Relaxed point defects in BeSi3LiAlAs6 (P21)

Each is one defect in a periodic cell, named by the atoms that it adds and removes. Nearby atoms may have rearranged, and its site needn't be the most stable one. Unless it was free, the lattice is the bulk crystal's, which may come from another functional.

One interstitial As atom (Al8As49Be8Li8Si24, charge -2, atomic moments summing to 0.5 μB), relaxed in r2SCAN:
97
Lattice="-11.0519 0 0.0022 -5.526 10.7958 0.0011 0.0033 0 -16.6544" pbc="T T T"
As -11.073 6.816 -16.591
As -5.555 6.853 -16.574
Si -9.746 0.07 -15.393
Si -4.199 0.091 -15.364
Si -6.981 2.794 -15.424
Si -1.472 2.784 -15.442
Be -4.17 5.522 -15.367
Be -12.436 8.143 -15.355
Be -9.702 5.513 -15.346
Be -6.915 8.24 -15.343
As -8.355 6.916 -14.155
As -8.347 1.414 -14.07
As -11.124 4.189 -14.101
As -5.559 4.209 -14.141
As -13.862 6.837 -14.075
As -11.115 9.484 -14.084
As -2.835 1.5 -14.034
As -5.572 9.534 -14.008
Si -7.005 5.561 -12.817
Si -12.519 5.475 -12.67
Si -4.184 8.181 -12.651
Al -9.703 2.843 -12.603
Si -9.711 8.181 -12.645
Li -1.532 0.051 -12.533
Li -6.962 0.166 -12.542
Al -4.322 2.819 -12.441
As -4.759 0.532 -11.613
As -5.468 6.646 -11.401
As -8.27 4.328 -11.329
As -11.081 6.756 -11.334
As -6.547 2.518 -11.243
As -13.882 9.507 -11.193
As -11.072 1.386 -11.122
As -2.682 4.141 -11.147
As -8.263 9.264 -11.085
Si -9.704 0.014 -9.758
Al -12.438 8.108 -9.767
Si -12.399 2.752 -9.744
Li -4.227 5.365 -9.72
Li -9.677 5.518 -9.735
Al -6.829 7.854 -9.744
Si -9.525 10.731 -9.593
Si -6.314 1.966 -8.994
As -5.523 9.436 -8.383
As -8.455 1.254 -8.252
As -2.637 1.386 -8.328
As -11.103 4.151 -8.326
As -10.983 9.463 -8.283
As -5.652 4.121 -8.198
As -13.869 6.753 -8.233
As -8.286 6.675 -8.126
Li -6.909 0.012 -6.864
Al -9.721 2.74 -6.862
Al -4.131 2.753 -6.899
Si -12.459 5.426 -6.89
Si -9.69 8.102 -6.887
Si -4.177 8.165 -6.914
Li -6.843 10.78 -6.859
Si -6.912 5.398 -6.744
As -11.058 6.745 -5.544
As -5.503 6.812 -5.504
As -13.946 9.539 -5.462
As -8.439 9.554 -5.486
As -5.547 1.388 -5.372
As -8.281 4.08 -5.378
As -2.697 4.107 -5.44
As -11.086 1.37 -5.341
Li -4.181 5.409 -4.065
Al -12.485 8.142 -4.114
Al -6.948 8.2 -4.107
Si -9.674 0.09 -4.003
Si -4.174 0.087 -4.015
Si -6.914 2.739 -4.006
Si -12.439 2.756 -4.016
Li -9.736 5.43 -4.026
As -13.857 6.78 -2.651
As -8.323 6.811 -2.651
As -8.301 1.408 -2.608
As -2.807 1.435 -2.635
As -11.103 4.061 -2.622
As -5.586 4.086 -2.632
As -11.106 9.57 -2.627
As -5.567 9.599 -2.618
Be -1.441 0.128 -1.373
Be -9.724 2.767 -1.367
Be -4.224 2.778 -1.369
Be -6.959 0.082 -1.342
Si -12.458 5.446 -1.314
Si -6.937 5.467 -1.301
Si -15.195 8.187 -1.301
Si -9.658 8.202 -1.288
As -11.108 1.429 -0.158
As -5.584 1.416 -0.139
As -8.452 4.156 -0.033
As -2.925 4.163 -0.049
As -13.755 9.537 -0.004
As -8.218 9.6 -0.023

One interstitial Be atom (Al8As48Be9Li8Si24, charge +1, atomic moments summing to 0.4 μB), relaxed in r2SCAN:
97
Lattice="-11.0519 0 0.0022 -5.526 10.7958 0.0011 0.0033 0 -16.6544" pbc="T T T"
As -2.87 4.061 -16.642
As -11.042 6.74 -16.559
As -5.5 6.738 -16.565
Si -6.94 2.704 -15.377
Si -1.413 2.677 -15.373
Be -9.667 5.394 -15.352
Si -15.212 10.775 -15.369
Si -9.684 10.784 -15.39
Be -4.131 5.419 -15.318
Be -12.41 8.089 -15.326
Be -6.864 8.094 -15.335
As -11.039 4.084 -14.059
As -8.287 6.706 -14.122
As -13.824 6.751 -14.053
As -11.062 9.426 -14.072
As -8.275 1.304 -14.016
As -2.755 1.281 -14
As -5.518 4.111 -14.042
As -5.53 9.417 -14.037
Si -9.709 8.054 -12.777
Si -12.441 5.401 -12.69
Si -6.935 5.423 -12.671
Si -4.171 8.096 -12.671
Al -9.654 2.691 -12.559
Al -4.103 2.722 -12.565
Li -12.389 10.757 -12.577
Li -6.927 10.677 -12.512
As -5.523 6.713 -11.316
As -11.054 6.779 -11.28
As -8.194 4.109 -11.18
As -2.645 4.127 -11.179
As -13.915 9.464 -11.223
As -11.103 1.331 -11.09
As -5.555 1.361 -11.101
As -8.477 9.338 -11.104
Si -9.666 0.016 -9.778
Li -9.667 5.402 -9.759
Li -4.152 5.427 -9.783
Al -12.545 8.078 -9.77
Si -4.132 0.125 -9.729
Si -6.896 2.735 -9.742
Si -12.406 2.752 -9.737
Be -9.707 8.002 -9.725
Al -6.789 8.089 -9.734
As -8.247 1.312 -8.434
As -2.713 1.382 -8.379
As -10.947 9.443 -8.369
As -11.077 4.084 -8.312
As -5.568 4.087 -8.338
As -5.438 9.517 -8.309
As -13.846 6.691 -8.215
As -8.286 6.784 -8.213
Li -1.371 0.022 -6.876
Al -9.653 2.649 -6.892
Al -4.134 2.71 -6.861
Si -6.904 5.335 -6.886
Si -12.421 5.377 -6.882
Si -15.197 8.115 -6.9
Li -12.421 10.772 -6.892
Si -9.652 8.134 -6.801
As -5.534 6.735 -5.596
As -8.224 4.03 -5.456
As -11.027 6.719 -5.546
As -13.919 9.491 -5.466
As -11.048 1.316 -5.353
As -5.521 1.312 -5.371
As -2.674 4.069 -5.433
As -8.372 9.541 -5.439
Li -9.687 5.353 -4.066
Li -4.192 5.386 -4.091
Al -12.458 8.099 -4.083
Al -6.926 8.096 -4.089
Si -9.657 0.023 -3.994
Si -4.139 0.046 -3.973
Si -12.399 2.705 -4.004
Si -6.878 2.69 -4.012
As -8.278 1.353 -2.617
As -2.746 1.37 -2.607
As -11.056 4.009 -2.616
As -5.529 4.012 -2.638
As -13.821 6.692 -2.642
As -8.294 6.701 -2.646
As -11.061 9.505 -2.605
As -5.529 9.497 -2.617
Be -1.393 0.019 -1.352
Be -9.695 2.688 -1.357
Be -4.167 2.709 -1.353
Be -6.923 0.026 -1.337
Si -12.421 5.363 -1.284
Si -6.889 5.369 -1.297
Si -15.149 8.096 -1.289
Si -9.628 8.095 -1.286
As -11.062 1.336 -0.118
As -5.538 1.356 -0.121
As -8.395 4.055 -0.019
As -13.711 9.466 -0.004
As -8.179 9.468 -0.012

One interstitial Al atom (Al9As48Be8Li8Si24, charge +3), relaxed in r2SCAN:
97
Lattice="-11.0519 0 0.0022 -5.526 10.7958 0.0011 0.0033 0 -16.6544" pbc="T T T"
As -2.877 4.065 -16.642
As -11.069 6.739 -16.555
As -5.495 6.695 -16.608
As -13.722 9.469 -16.646
Si -4.275 0.061 -15.496
Si -9.688 0.034 -15.41
Si -12.426 2.706 -15.405
Si -6.982 2.732 -15.382
Be -9.703 5.415 -15.355
Be -6.789 8.014 -15.388
Be -4.129 5.416 -15.309
Be -12.415 8.082 -15.322
As -2.819 1.285 -14.077
As -5.498 4.087 -14.051
As -8.28 1.303 -14.011
As -11.036 4.095 -14.026
As -8.324 6.71 -13.99
As -13.846 6.772 -14.045
As -10.968 9.387 -14.036
As -5.501 9.393 -14.047
Al -8.073 9.476 -13.923
Si -12.501 5.383 -12.675
Si -6.865 5.39 -12.616
Si -4.165 8.068 -12.568
Li -12.394 10.724 -12.601
Al -9.614 2.718 -12.521
Al -4.165 2.68 -12.491
Si -9.789 7.953 -12.524
Li -1.19 0.145 -12.449
As -5.508 6.694 -11.256
As -8.372 9.375 -11.251
As -8.161 4.116 -11.156
As -2.666 4.067 -11.18
As -11.162 6.624 -11.224
As -13.888 9.46 -11.193
As -5.61 1.317 -11.091
As -10.992 1.42 -10.974
Si -4.141 0.038 -9.803
Si -6.891 2.726 -9.692
Si -12.416 2.756 -9.686
Li -9.649 5.412 -9.744
Li -4.112 5.397 -9.747
Al -12.492 8.075 -9.71
Al -6.856 8.054 -9.712
Si -15.154 10.793 -9.711
As -8.23 1.314 -8.371
As -2.735 1.313 -8.44
As -10.937 9.456 -8.399
As -11.097 4.114 -8.299
As -5.553 4.085 -8.316
As -5.462 9.497 -8.315
As -13.853 6.713 -8.194
As -8.301 6.72 -8.225
Li -1.382 0.024 -6.885
Al -9.662 2.682 -6.878
Al -4.136 2.664 -6.884
Si -12.436 5.395 -6.857
Si -6.898 5.381 -6.883
Si -9.66 8.126 -6.911
Si -4.159 8.119 -6.888
Li -12.364 10.76 -6.897
As -5.502 6.727 -5.562
As -11.017 6.752 -5.573
As -2.694 4.04 -5.452
As -8.218 4.061 -5.453
As -13.92 9.516 -5.483
As -8.398 9.521 -5.482
As -11.061 1.324 -5.371
As -5.525 1.308 -5.362
Li -9.712 5.371 -4.086
Li -4.183 5.353 -4.078
Al -12.46 8.105 -4.118
Al -6.937 8.108 -4.132
Si -9.668 0.036 -4.02
Si -4.137 0.027 -3.999
Si -12.406 2.698 -4.024
Si -6.889 2.693 -4.039
As -13.823 6.698 -2.652
As -8.3 6.714 -2.658
As -8.297 1.366 -2.641
As -2.752 1.356 -2.621
As -11.07 4.015 -2.631
As -5.553 3.996 -2.629
As -11.069 9.508 -2.607
As -5.533 9.501 -2.633
Be -6.974 0.022 -1.379
Be -1.364 0.042 -1.385
Be -9.69 2.717 -1.383
Be -4.15 2.714 -1.376
Si -12.431 5.364 -1.301
Si -6.921 5.36 -1.322
Si -15.152 8.104 -1.312
Si -9.668 8.059 -1.305
As -11.063 1.359 -0.151
As -5.632 1.415 -0.202
As -8.429 4.092 -0.006
As -8.219 9.513 -0.035

One interstitial Al atom (Al9As48Be8Li8Si24, charge +2, atomic moments summing to 0.4 μB), loosely relaxed in r2SCAN:
97
Lattice="-11.0519 0 0.0022 -5.526 10.7958 0.0011 0.0033 0 -16.6544" pbc="T T T"
As -2.876 4.064 -16.652
As -11.064 6.741 -16.556
As -5.479 6.684 -16.613
Si -4.275 0.01 -15.462
Si -9.682 0.024 -15.41
Si -6.973 2.725 -15.382
Si -1.39 2.71 -15.4
Be -6.805 7.994 -15.41
Be -9.688 5.413 -15.349
Be -4.125 5.402 -15.31
Be -12.438 8.08 -15.323
As -2.821 1.306 -14.067
As -5.476 9.381 -14.054
As -8.287 1.312 -14.015
As -11.042 4.102 -14.029
As -5.505 4.086 -14.045
As -8.306 6.706 -14.023
As -13.847 6.752 -14.037
As -11.066 9.395 -14.035
Al -8.012 9.502 -13.908
Si -12.479 5.398 -12.657
Si -6.887 5.39 -12.634
Si -9.777 8.018 -12.596
Si -4.157 8.062 -12.573
Li -12.418 10.759 -12.579
Al -9.616 2.731 -12.527
Al -4.158 2.692 -12.497
Li -1.171 0.169 -12.445
As -5.525 6.696 -11.268
As -8.158 4.111 -11.15
As -2.659 4.075 -11.174
As -11.114 6.653 -11.245
As -8.359 9.413 -11.234
As -13.883 9.45 -11.186
As -5.589 1.32 -11.078
As -10.976 1.431 -10.963
Si -4.134 0.025 -9.782
Li -4.125 5.404 -9.755
Si -6.888 2.72 -9.694
Si -12.417 2.755 -9.681
Li -9.662 5.404 -9.75
Al -12.466 8.061 -9.726
Al -6.881 8.06 -9.727
Si -15.15 10.785 -9.709
As -8.224 1.306 -8.365
As -2.733 1.317 -8.423
As -10.957 9.462 -8.379
As -11.096 4.107 -8.29
As -5.558 4.086 -8.314
As -5.466 9.487 -8.321
As -13.846 6.711 -8.203
As -8.308 6.717 -8.229
Li -1.377 0.016 -6.882
Al -9.662 2.673 -6.878
Al -4.136 2.671 -6.881
Si -12.437 5.394 -6.856
Si -6.904 5.383 -6.885
Si -9.669 8.123 -6.915
Si -4.16 8.116 -6.898
Li -12.373 10.759 -6.878
As -11.019 6.749 -5.569
As -5.506 6.73 -5.567
As -8.22 4.057 -5.458
As -13.93 9.51 -5.482
As -8.403 9.516 -5.485
As -11.064 1.322 -5.365
As -5.526 1.313 -5.363
As -2.694 4.044 -5.447
Li -9.713 5.364 -4.085
Li -4.182 5.366 -4.083
Al -12.46 8.109 -4.12
Al -6.941 8.106 -4.13
Si -9.672 0.033 -4.014
Si -4.14 0.027 -4.001
Si -12.412 2.697 -4.017
Si -6.891 2.696 -4.037
As -13.816 6.702 -2.658
As -8.3 6.707 -2.661
As -8.296 1.364 -2.637
As -2.759 1.356 -2.618
As -11.07 4.011 -2.628
As -5.546 4.003 -2.644
As -11.077 9.513 -2.614
As -5.54 9.498 -2.632
Be -6.964 0.029 -1.372
Be -1.383 0.033 -1.377
Be -9.696 2.71 -1.374
Be -4.169 2.711 -1.376
Si -12.429 5.368 -1.299
Si -6.914 5.356 -1.325
Si -15.152 8.097 -1.317
Si -9.666 8.068 -1.315
As -5.613 1.399 -0.179
As -11.073 1.351 -0.14
As -8.422 4.086 -0.01
As -13.725 9.464 -0.006
As -8.208 9.476 -0.044

One interstitial Si atom (Al8As48Be8Li8Si25, charge +4), relaxed in r2SCAN:
97
Lattice="-11.0519 0 0.0022 -5.526 10.7958 0.0011 0.0033 0 -16.6544" pbc="T T T"
As -2.866 4.059 -16.641
As -11.044 6.736 -16.566
As -5.492 6.731 -16.551
Si -4.134 0.02 -15.441
Si -6.939 2.705 -15.382
Si -1.412 2.668 -15.382
Be -9.672 5.412 -15.357
Be -12.403 8.083 -15.354
Be -6.862 8.103 -15.355
Si -15.197 10.778 -15.385
Be -4.106 5.416 -15.318
As -11.011 4.069 -14.061
As -5.506 4.115 -14.057
As -8.272 6.727 -14.116
As -5.509 9.4 -14.074
As -11.074 9.485 -14.144
As -8.263 1.295 -14.019
As -2.749 1.273 -13.998
As -13.783 6.759 -14.027
Si -9.717 8.139 -12.896
Si -12.485 5.283 -12.705
Si -6.922 5.416 -12.685
Si -4.169 8.108 -12.686
Al -9.64 2.671 -12.563
Al -4.103 2.725 -12.589
Li -6.846 10.691 -12.57
Li -12.369 10.757 -12.595
As -11.186 6.916 -11.419
As -5.512 6.715 -11.344
As -13.95 9.525 -11.265
As -8.185 4.12 -11.197
As -11.113 1.345 -11.082
As -5.577 1.387 -11.13
As -2.677 4.114 -11.137
As -8.47 9.352 -11.108
Si -9.663 0.057 -9.783
Si -4.138 0.205 -9.762
Li -9.708 5.306 -9.788
Li -4.163 5.467 -9.775
Si -9.678 7.812 -9.771
Al -12.718 8.116 -9.771
Si -6.903 2.748 -9.746
Si -12.404 2.753 -9.724
Al -6.655 8.129 -9.74
As -8.217 1.304 -8.439
As -2.696 1.361 -8.373
As -5.532 4.063 -8.354
As -10.877 9.361 -8.427
As -11.091 4.079 -8.279
As -5.396 9.566 -8.286
As -13.861 6.684 -8.176
As -8.187 6.878 -8.123
Al -9.656 2.608 -6.881
Si -6.866 5.205 -6.851
Si -15.196 8.128 -6.882
Li -12.446 10.735 -6.879
Li -6.907 10.793 -6.858
Al -4.131 2.683 -6.833
Si -12.431 5.363 -6.845
Si -9.653 8.138 -6.655
As -5.629 6.776 -5.654
As -11.048 6.699 -5.495
As -5.53 1.282 -5.374
As -8.244 3.991 -5.443
As -2.698 4.065 -5.416
As -13.927 9.481 -5.444
As -8.36 9.572 -5.378
As -11.068 1.306 -5.348
Li -4.247 5.422 -4.126
Si -9.666 0.029 -3.982
Si -12.405 2.7 -3.991
Si -6.878 2.661 -4
Li -9.663 5.344 -4.045
Al -12.476 8.101 -4.036
Al -6.944 8.097 -4.029
Si -4.153 0.063 -3.934
As -5.528 4.012 -2.654
As -8.281 1.349 -2.604
As -2.745 1.378 -2.587
As -11.061 4.012 -2.616
As -13.852 6.68 -2.634
As -8.295 6.686 -2.617
As -11.063 9.503 -2.587
As -5.518 9.497 -2.603
Be -1.385 0.02 -1.353
Be -4.167 2.723 -1.356
Be -6.918 0.024 -1.332
Be -9.698 2.699 -1.349
Si -12.429 5.363 -1.287
Si -6.875 5.36 -1.287
Si -15.148 8.096 -1.272
Si -9.629 8.095 -1.278
As -11.056 1.339 -0.117
As -5.541 1.377 -0.138
As -8.388 4.063 -0.008
As -13.7 9.467 -0.007
As -8.168 9.467 -0.026

One interstitial Si atom (Al8As48Be8Li8Si25, charge +3, atomic moments summing to 0.5 μB), relaxed in r2SCAN:
97
Lattice="-11.0519 0 0.0022 -5.526 10.7958 0.0011 0.0033 0 -16.6544" pbc="T T T"
As -2.873 4.06 -16.65
As -11.041 6.737 -16.564
As -5.508 6.735 -16.568
Si -6.944 2.701 -15.385
Si -1.42 2.672 -15.39
Be -9.672 5.405 -15.352
Si -15.208 10.774 -15.379
Si -9.676 10.791 -15.412
Be -4.136 5.418 -15.339
Be -12.41 8.084 -15.349
Be -6.869 8.096 -15.35
As -11.029 4.071 -14.066
As -5.517 4.114 -14.063
As -8.28 6.722 -14.112
As -13.825 6.758 -14.073
As -5.524 9.403 -14.064
As -11.079 9.453 -14.1
As -8.276 1.301 -14.022
As -2.765 1.288 -14.007
Si -9.722 8.09 -12.835
Si -12.511 5.324 -12.745
Si -6.925 5.418 -12.684
Si -4.174 8.1 -12.689
Al -9.645 2.684 -12.56
Al -4.114 2.732 -12.586
Li -6.843 10.748 -12.591
Li -12.386 10.767 -12.588
As -11.128 6.782 -11.367
As -5.511 6.71 -11.338
As -13.934 9.492 -11.255
As -8.188 4.123 -11.191
As -2.669 4.121 -11.163
As -8.425 9.41 -11.156
As -11.099 1.343 -11.082
As -5.583 1.396 -11.124
Si -9.659 0.034 -9.781
Si -4.144 0.195 -9.765
Li -9.68 5.343 -9.762
Li -4.157 5.448 -9.774
Si -9.683 7.912 -9.759
Al -12.648 8.086 -9.781
Si -12.398 2.759 -9.738
Si -6.91 2.752 -9.739
Al -6.699 8.104 -9.736
As -8.23 1.308 -8.436
As -2.699 1.373 -8.388
As -10.938 9.455 -8.373
As -11.088 4.085 -8.289
As -5.546 4.075 -8.339
As -5.408 9.541 -8.291
As -13.855 6.689 -8.186
As -8.213 6.813 -8.142
Li -6.927 0.002 -6.852
Li -1.374 0.015 -6.871
Al -9.656 2.627 -6.886
Si -12.429 5.367 -6.853
Si -15.191 8.119 -6.877
Al -4.13 2.687 -6.847
Si -6.843 5.255 -6.816
Si -9.651 8.126 -6.709
As -5.543 6.748 -5.581
As -11.039 6.701 -5.508
As -13.919 9.488 -5.451
As -11.055 1.309 -5.351
As -5.516 1.299 -5.361
As -8.229 3.999 -5.441
As -2.685 4.053 -5.426
As -8.356 9.554 -5.41
Li -9.673 5.339 -4.052
Li -4.195 5.377 -4.084
Al -12.467 8.1 -4.053
Si -9.661 0.027 -3.985
Si -4.139 0.048 -3.951
Si -12.4 2.694 -3.996
Si -6.876 2.667 -3.996
Al -6.931 8.094 -4.048
As -8.28 1.347 -2.604
As -2.744 1.369 -2.595
As -11.062 4.009 -2.617
As -5.533 4.004 -2.638
As -13.834 6.687 -2.633
As -8.298 6.69 -2.631
As -11.06 9.502 -2.596
As -5.521 9.5 -2.605
Be -9.7 2.695 -1.352
Be -4.17 2.706 -1.351
Be -6.92 0.022 -1.336
Be -1.389 0.019 -1.348
Si -12.425 5.363 -1.284
Si -6.89 5.359 -1.294
Si -15.151 8.095 -1.279
Si -9.63 8.094 -1.282
As -11.06 1.336 -0.119
As -5.543 1.357 -0.126
As -8.398 4.06 -0.01
As -13.707 9.469 -0.008
As -8.176 9.465 -0.019

As in place of one Li atom (Al8As49Be8Li7Si24, charge +2), relaxed in r2SCAN:
96
Lattice="-11.0519 0 0.0022 -5.526 10.7958 0.0011 0.0033 0 -16.6544" pbc="T T T"
As -11.034 6.736 -16.566
As -5.515 6.746 -16.56
Si -4.13 0.024 -15.408
Si -6.909 2.737 -15.414
Si -1.41 2.708 -15.39
Be -12.454 8.049 -15.358
Si -15.251 10.726 -15.428
Be -9.661 5.425 -15.315
Be -4.135 5.42 -15.34
Be -6.884 8.089 -15.316
As -8.41 1.409 -14.117
As -13.833 6.739 -14.061
As -10.97 9.298 -14.139
As -2.74 1.308 -14.017
As -11.046 4.117 -14.041
As -5.509 4.113 -14.048
As -8.304 6.749 -14.047
As -5.534 9.419 -14.039
Si -12.457 5.424 -12.657
Si -6.917 5.424 -12.662
Si -4.196 8.067 -12.697
Al -4.076 2.745 -12.583
Si -9.664 8.061 -12.59
As -12.409 10.781 -12.581
Li -6.878 10.761 -12.576
Al -9.692 2.753 -12.488
As -11.061 6.703 -11.29
As -5.526 6.719 -11.302
As -8.167 4.115 -11.166
As -2.655 4.119 -11.161
As -8.346 9.442 -11.194
As -11.102 1.338 -11.082
As -13.965 9.338 -11.103
As -5.424 1.438 -10.961
Li -9.673 5.416 -9.757
Li -4.157 5.426 -9.769
Si -9.694 0.041 -9.738
Si -12.425 2.728 -9.711
Si -6.922 2.759 -9.683
Al -12.385 8.018 -9.688
Al -6.912 8.058 -9.742
Si -9.624 10.732 -9.71
As -8.262 1.317 -8.406
As -2.725 1.312 -8.402
As -11.095 4.084 -8.317
As -5.562 4.095 -8.308
As -10.996 9.475 -8.299
As -5.458 9.47 -8.343
As -13.842 6.696 -8.213
As -8.309 6.709 -8.221
Li -6.895 0.022 -6.866
Li -1.354 0.001 -6.873
Al -9.668 2.682 -6.869
Al -4.136 2.667 -6.873
Si -12.432 5.373 -6.869
Si -6.905 5.392 -6.87
Si -15.192 8.123 -6.9
Si -9.666 8.106 -6.89
As -11.021 6.721 -5.564
As -5.491 6.738 -5.568
As -13.918 9.512 -5.478
As -8.395 9.508 -5.479
As -11.049 1.316 -5.355
As -5.526 1.319 -5.355
As -8.207 4.048 -5.45
As -2.687 4.039 -5.449
Li -9.699 5.355 -4.073
Li -4.179 5.355 -4.082
Al -12.456 8.099 -4.116
Al -6.928 8.105 -4.114
Si -9.657 0.028 -3.997
Si -4.133 0.028 -4.001
Si -12.406 2.692 -4.013
Si -6.878 2.699 -4.013
As -13.821 6.698 -2.658
As -8.295 6.708 -2.652
As -8.276 1.359 -2.617
As -2.755 1.356 -2.619
As -11.063 4.004 -2.624
As -5.539 4.011 -2.621
As -11.061 9.502 -2.623
As -5.535 9.503 -2.621
Be -6.924 0.021 -1.364
Be -1.403 0.021 -1.364
Be -9.69 2.698 -1.361
Be -4.162 2.705 -1.366
Si -12.423 5.371 -1.304
Si -6.894 5.384 -1.3
Si -15.162 8.087 -1.305
Si -9.633 8.099 -1.3
As -5.543 1.347 -0.133
As -11.069 1.35 -0.135
As -8.408 4.082 -0.007
As -2.873 4.071 -0.009
As -13.705 9.458 -0.026
As -8.181 9.461 -0.009

As in place of one Li atom (Al8As49Be8Li7Si24, charge +4), loosely relaxed in r2SCAN:
96
Lattice="-11.0519 0 0.0022 -5.526 10.7958 0.0011 0.0033 0 -16.6544" pbc="T T T"
As -8.41 4.069 -16.647
As -5.517 6.748 -16.554
As -8.204 9.452 -16.633
As -11.019 6.753 -16.546
Si -4.135 0.074 -15.417
Si -1.404 2.72 -15.397
Si -6.87 2.751 -15.419
Be -4.131 5.426 -15.35
Be -12.48 8.064 -15.356
Si -15.232 10.692 -15.419
Be -9.658 5.425 -15.314
Be -6.886 8.087 -15.314
As -8.344 1.374 -14.053
As -11.038 4.115 -14.05
As -13.821 6.73 -14.07
As -8.312 6.757 -14.057
As -11.015 9.35 -14.091
As -2.722 1.31 -14.023
As -5.503 4.135 -14.047
As -5.539 9.42 -14.035
Si -12.46 5.409 -12.659
Si -6.907 5.445 -12.66
Si -4.189 8.061 -12.731
Al -4.063 2.749 -12.621
Si -9.671 8.035 -12.557
As -12.412 10.773 -12.583
Li -6.88 10.758 -12.578
Al -9.698 2.779 -12.456
As -11.071 6.68 -11.276
As -5.501 6.725 -11.298
As -8.158 4.135 -11.164
As -2.668 4.112 -11.161
As -8.328 9.414 -11.21
As -11.114 1.341 -11.095
As -13.91 9.406 -11.141
As -5.48 1.355 -11.036
Li -4.156 5.418 -9.766
Si -9.683 0.099 -9.741
Si -12.434 2.729 -9.722
Si -6.955 2.761 -9.677
Li -9.681 5.396 -9.738
Al -12.364 8.001 -9.661
Al -6.905 8.036 -9.737
Si -9.651 10.638 -9.742
As -2.849 1.346 -8.505
As -8.26 1.325 -8.384
As -5.41 9.455 -8.4
As -11.113 4.069 -8.311
As -5.551 4.081 -8.321
As -11.001 9.458 -8.274
As -13.865 6.7 -8.217
As -8.314 6.703 -8.226
Li -1.376 0.04 -6.963
Si -12.441 5.376 -6.873
Si -6.909 5.384 -6.884
Si -15.187 8.13 -6.885
Si -9.652 8.091 -6.868
Li -6.893 0.024 -6.849
Al -9.682 2.69 -6.841
Al -4.158 2.667 -6.844
As -11.026 6.714 -5.56
As -5.49 6.729 -5.581
As -13.925 9.52 -5.467
As -8.367 9.512 -5.489
As -11.072 1.311 -5.356
As -8.199 4.046 -5.449
As -2.69 4.038 -5.447
As -5.519 1.308 -5.335
Li -9.698 5.35 -4.076
Li -4.178 5.36 -4.078
Al -12.454 8.102 -4.116
Al -6.926 8.09 -4.112
Si -9.675 0.031 -3.993
Si -4.107 0.024 -3.994
Si -12.402 2.701 -4.001
Si -6.88 2.694 -4.009
As -13.815 6.703 -2.652
As -8.286 1.361 -2.62
As -2.739 1.361 -2.6
As -11.056 4.015 -2.606
As -5.542 4.012 -2.62
As -8.302 6.696 -2.641
As -11.049 9.502 -2.628
As -5.545 9.497 -2.609
Be -6.926 0.022 -1.385
Be -9.678 2.702 -1.364
Be -4.15 2.716 -1.377
Be -1.388 0.023 -1.331
Si -12.424 5.387 -1.29
Si -6.889 5.381 -1.293
Si -15.168 8.082 -1.309
Si -9.637 8.101 -1.302
As -5.547 1.358 -0.155
As -11.032 1.368 -0.108
As -2.872 4.077 -0.009
As -13.698 9.457 -0.041

As in place of one Li atom (Al8As49Be8Li7Si24, charge -2), relaxed in r2SCAN:
96
Lattice="-11.0519 0 0.0022 -5.526 10.7958 0.0011 0.0033 0 -16.6544" pbc="T T T"
As -5.456 6.707 -16.572
As -10.976 6.731 -16.544
Si -6.933 2.629 -15.367
Si -1.37 2.644 -15.382
Be -4.084 5.296 -15.403
Be -9.605 5.385 -15.317
Be -12.332 8.08 -15.307
Be -6.824 8.068 -15.319
Si -9.641 10.72 -15.332
Si -15.147 10.774 -15.349
As -13.743 6.585 -14.235
As -10.975 4.025 -14.052
As -5.478 4.036 -14.099
As -8.25 6.72 -14.074
As -5.439 9.363 -14.063
As -2.696 1.262 -13.987
As -8.139 1.169 -13.927
As -11.052 9.457 -13.947
Si -15.004 8.005 -12.844
Si -12.395 5.369 -12.712
Si -6.842 5.387 -12.71
Si -9.65 8.055 -12.656
Al -9.553 2.642 -12.538
Al -4.152 2.628 -12.538
Li -6.724 10.737 -12.527
As -13.345 9.412 -11.969
As -5.457 6.739 -11.424
As -10.959 6.585 -11.317
As -5.692 1.205 -11.207
As -8.119 4.114 -11.198
As -2.733 4.173 -11.227
As -8.313 9.437 -11.227
As -11.084 1.455 -10.989
As -14.943 9.129 -10.174
Al -12.467 8.121 -10.003
Si -9.686 10.794 -9.871
Si -6.816 2.729 -9.779
Si -12.479 2.854 -9.776
Li -4.152 5.525 -9.769
Al -6.621 8.269 -9.824
Li -9.586 5.376 -9.727
Si -9.924 0.331 -9.303
As -2.779 1.37 -8.527
As -11.016 9.473 -8.453
As -8.215 1.521 -8.284
As -11.141 4.144 -8.301
As -5.539 4.12 -8.333
As -13.808 6.834 -8.255
As -8.177 6.803 -8.326
As -5.763 9.71 -7.912
Si -9.67 8.118 -7.03
Al -4.13 2.686 -6.926
Si -12.483 5.43 -6.886
Si -6.873 5.45 -6.911
Si -15.229 8.224 -6.914
Li -12.398 10.789 -6.934
Al -9.636 2.848 -6.825
Li -1.662 0.363 -6.627
As -10.995 6.747 -5.622
As -5.433 6.738 -5.571
As -2.67 4.02 -5.453
As -13.874 9.521 -5.469
As -8.439 9.467 -5.488
As -5.505 1.312 -5.385
As -8.153 4.167 -5.397
As -10.968 1.389 -5.329
Al -6.892 8.103 -4.154
Li -4.146 5.344 -4.072
Li -9.709 5.424 -4.063
Al -12.401 8.104 -4.128
Si -9.602 0.039 -3.994
Si -4.13 0.004 -4.008
Si -12.378 2.703 -3.997
Si -6.85 2.705 -4.034
As -13.763 6.691 -2.664
As -8.241 6.714 -2.666
As -2.715 1.312 -2.63
As -8.226 1.361 -2.605
As -11.025 4.012 -2.624
As -5.493 3.976 -2.621
As -11.032 9.492 -2.598
As -5.495 9.501 -2.641
Be -4.133 2.632 -1.368
Be -6.881 0.002 -1.328
Be -9.654 2.699 -1.35
Si -12.369 5.371 -1.287
Si -6.853 5.363 -1.31
Si -15.112 8.083 -1.308
Si -9.577 8.082 -1.288
Be -6.872 10.792 -1.345
As -11.007 1.319 -0.126
As -5.488 1.299 -0.101
As -2.812 3.989 -0.06
As -8.343 4.048 -0.01
As -13.671 9.446 -0.007
As -8.132 9.443 -0.008
